Relaxed structures: Po3AsP

Biaxial strain was applied to Po3AsP in the (100) plane. Positive strain is tensile. Indices refer to the conventional cell of the ordered crystal (P2/c). On the hexagonal axes of the simpler crystal in which As and P aren't told apart, (100) is of the type {0001}. The atoms and the rest of the lattice relaxed, so that the only stress is the imposed one.

Po3AsP (P2/c), relaxed in r2SCAN+D3(BJ) (VASP):
{"group": "P2/c", "cell": {"a": 10.163, "b": 8.205, "c": 7.076, "beta": 91.63}, "sites": [["As", "4g", 0.1685, 0.3741, 0.6053], ["P", "4g", 0.2032, 0.1211, 0.0761], ["Po", "2e", 0, 0.1187, 0.75], ["Po", "2e", 0, 0.3697, 0.25], ["Po", "4g", 0.3467, 0.1192, 0.4174], ["Po", "4g", 0.3477, 0.369, 0.9407]]}

Po3AsP (P2/c), relaxed in rev-vdW-DF2 (VASP):
{"group": "P2/c", "cell": {"a": 10.092, "b": 8.233, "c": 7.127, "beta": 90.32}, "sites": [["As", "4g", 0.1792, 0.1256, 0.9088], ["P", "4g", 0.1907, 0.3773, 0.4245], ["Po", "2e", 0, 0.1318, 0.25], ["Po", "2e", 0, 0.3817, 0.75], ["Po", "4g", 0.3466, 0.3823, 0.0948], ["Po", "4g", 0.3513, 0.1328, 0.5749]]}

Po3AsP (P2/c), relaxed in SCAN+rVV10 (VASP):
{"group": "P2/c", "cell": {"a": 9.757, "b": 8.181, "c": 7.085, "beta": 91.96}, "sites": [["As", "4g", 0.1847, 0.3753, 0.5957], ["P", "4g", 0.187, 0.1221, 0.0865], ["Po", "2e", 0, 0.1214, 0.75], ["Po", "2e", 0, 0.3702, 0.25], ["Po", "4g", 0.3516, 0.1177, 0.4232], ["Po", "4g", 0.358, 0.367, 0.9414]]}

Po3AsP (P2/c), +0.75% biaxial strain in the (100) plane, relaxed in r2SCAN+D3(BJ) (VASP):
{"group": "P2/c", "cell": {"a": 10.093, "b": 8.268, "c": 7.138, "beta": 91.77}, "sites": [["As", "4g", 0.1683, 0.3742, 0.6057], ["P", "4g", 0.2036, 0.1204, 0.0757], ["Po", "2e", 0, 0.1203, 0.75], ["Po", "2e", 0, 0.371, 0.25], ["Po", "4g", 0.3467, 0.1185, 0.4168], ["Po", "4g", 0.3476, 0.3683, 0.9419]]}

Po3AsP (P2/c), +0.75% biaxial strain in the (100) plane, relaxed in rev-vdW-DF2 (VASP):
{"group": "P2/c", "cell": {"a": 10.012, "b": 8.294, "c": 7.18, "beta": 90.11}, "sites": [["As", "4g", 0.179, 0.1255, 0.9077], ["P", "4g", 0.1915, 0.3774, 0.4249], ["Po", "2e", 0, 0.1314, 0.25], ["Po", "2e", 0, 0.3808, 0.75], ["Po", "4g", 0.3469, 0.3826, 0.0937], ["Po", "4g", 0.3517, 0.1331, 0.5733]]}

Po3AsP (P2/c), +0.75% biaxial strain in the (100) plane, relaxed in SCAN+rVV10 (VASP):
{"group": "P2/c", "cell": {"a": 9.663, "b": 8.242, "c": 7.137, "beta": 92.35}, "sites": [["As", "4g", 0.1842, 0.3754, 0.5973], ["P", "4g", 0.1863, 0.1224, 0.0868], ["Po", "2e", 0, 0.1212, 0.75], ["Po", "2e", 0, 0.3701, 0.25], ["Po", "4g", 0.3515, 0.1182, 0.4247], ["Po", "4g", 0.3583, 0.3679, 0.9442]]}

Po3AsP (P2/c), +1.5% biaxial strain in the (100) plane, relaxed in r2SCAN+D3(BJ) (VASP):
{"group": "P2/c", "cell": {"a": 10.04, "b": 8.33, "c": 7.19, "beta": 91.91}, "sites": [["As", "4g", 0.168, 0.3744, 0.6068], ["P", "4g", 0.2042, 0.1197, 0.0747], ["Po", "2e", 0, 0.122, 0.75], ["Po", "2e", 0, 0.3724, 0.25], ["Po", "4g", 0.3468, 0.1175, 0.4165], ["Po", "4g", 0.3475, 0.3674, 0.9435]]}

Po3AsP (P2/c), +1.5% biaxial strain in the (100) plane, relaxed in rev-vdW-DF2 (VASP):
{"group": "P2/c", "cell": {"a": 9.965, "b": 8.356, "c": 7.234, "beta": 91.0}, "sites": [["As", "4g", 0.1768, 0.3747, 0.5974], ["P", "4g", 0.1929, 0.1217, 0.0766], ["Po", "2e", 0, 0.1194, 0.75], ["Po", "2e", 0, 0.3698, 0.25], ["Po", "4g", 0.3468, 0.1168, 0.413], ["Po", "4g", 0.3509, 0.3667, 0.9351]]}

Po3AsP (P2/c), +1.5% biaxial strain in the (100) plane, relaxed in SCAN+rVV10 (VASP):
{"group": "P2/c", "cell": {"a": 9.495, "b": 8.304, "c": 7.186, "beta": 90.23}, "sites": [["As", "4g", 0.1848, 0.3745, 0.588], ["P", "4g", 0.1866, 0.123, 0.0775], ["Po", "2e", 0, 0.1213, 0.75], ["Po", "2e", 0, 0.3709, 0.25], ["Po", "4g", 0.3549, 0.1174, 0.4105], ["Po", "4g", 0.3601, 0.367, 0.9271]]}

Po3AsP (P2/c), +2.25% biaxial strain in the (100) plane, relaxed in r2SCAN+D3(BJ) (VASP):
{"group": "P2/c", "cell": {"a": 9.971, "b": 8.391, "c": 7.243, "beta": 92.08}, "sites": [["As", "4g", 0.168, 0.3748, 0.608], ["P", "4g", 0.2048, 0.1193, 0.0736], ["Po", "2e", 0, 0.1235, 0.75], ["Po", "2e", 0, 0.3743, 0.25], ["Po", "4g", 0.3468, 0.1167, 0.416], ["Po", "4g", 0.3479, 0.3663, 0.945]]}

Po3AsP (P2/c), +2.25% biaxial strain in the (100) plane, relaxed in rev-vdW-DF2 (VASP):
{"group": "P2/c", "cell": {"a": 9.809, "b": 8.417, "c": 7.287, "beta": 91.6}, "sites": [["As", "4g", 0.1777, 0.3755, 0.5986], ["P", "4g", 0.1935, 0.1217, 0.0755], ["Po", "2e", 0, 0.1206, 0.75], ["Po", "2e", 0, 0.3705, 0.25], ["Po", "4g", 0.3486, 0.1169, 0.4149], ["Po", "4g", 0.3537, 0.3668, 0.939]]}

Po3AsP (P2/c), +2.25% biaxial strain in the (100) plane, relaxed in SCAN+rVV10 (VASP):
{"group": "P2/c", "cell": {"a": 9.509, "b": 8.365, "c": 7.243, "beta": 92.78}, "sites": [["As", "4g", 0.1842, 0.375, 0.5991], ["P", "4g", 0.1865, 0.1226, 0.0883], ["Po", "2e", 0, 0.1217, 0.75], ["Po", "2e", 0, 0.3712, 0.25], ["Po", "4g", 0.3524, 0.1178, 0.428], ["Po", "4g", 0.3585, 0.3671, 0.9475]]}

Po3AsP (P2/c), +2.25% biaxial strain in the (100) plane, other dimensions held, relaxed in r2SCAN+D3(BJ) (VASP):
{"group": "P2/c", "cell": {"a": 10.151, "b": 8.391, "c": 7.244, "beta": 91.63}, "sites": [["As", "4g", 0.1652, 0.3743, 0.6088], ["P", "4g", 0.2066, 0.1184, 0.0723], ["Po", "2e", 0, 0.1236, 0.75], ["Po", "2e", 0, 0.3753, 0.25], ["Po", "4g", 0.3439, 0.3661, 0.9423], ["Po", "4g", 0.3452, 0.1169, 0.4122]]}

Po3AsP (P2/c), +2.25% biaxial strain in the (100) plane, other dimensions held, relaxed in rev-vdW-DF2 (VASP):
{"group": "P2/c", "cell": {"a": 10.091, "b": 8.417, "c": 7.287, "beta": 90.33}, "sites": [["As", "4g", 0.1746, 0.1255, 0.9058], ["P", "4g", 0.1933, 0.3787, 0.4286], ["Po", "2e", 0, 0.1287, 0.25], ["Po", "2e", 0, 0.3788, 0.75], ["Po", "4g", 0.3436, 0.384, 0.0969], ["Po", "4g", 0.3469, 0.1347, 0.5746]]}

Po3AsP (P2/c), +2.25% biaxial strain in the (100) plane, other dimensions held, relaxed in SCAN+rVV10 (VASP):
{"group": "P2/c", "cell": {"a": 9.756, "b": 8.365, "c": 7.242, "beta": 91.95}, "sites": [["As", "4g", 0.1824, 0.3752, 0.5968], ["P", "4g", 0.1859, 0.1219, 0.0864], ["Po", "2e", 0, 0.1218, 0.75], ["Po", "2e", 0, 0.3712, 0.25], ["Po", "4g", 0.3479, 0.1177, 0.423], ["Po", "4g", 0.3529, 0.3668, 0.9417]]}
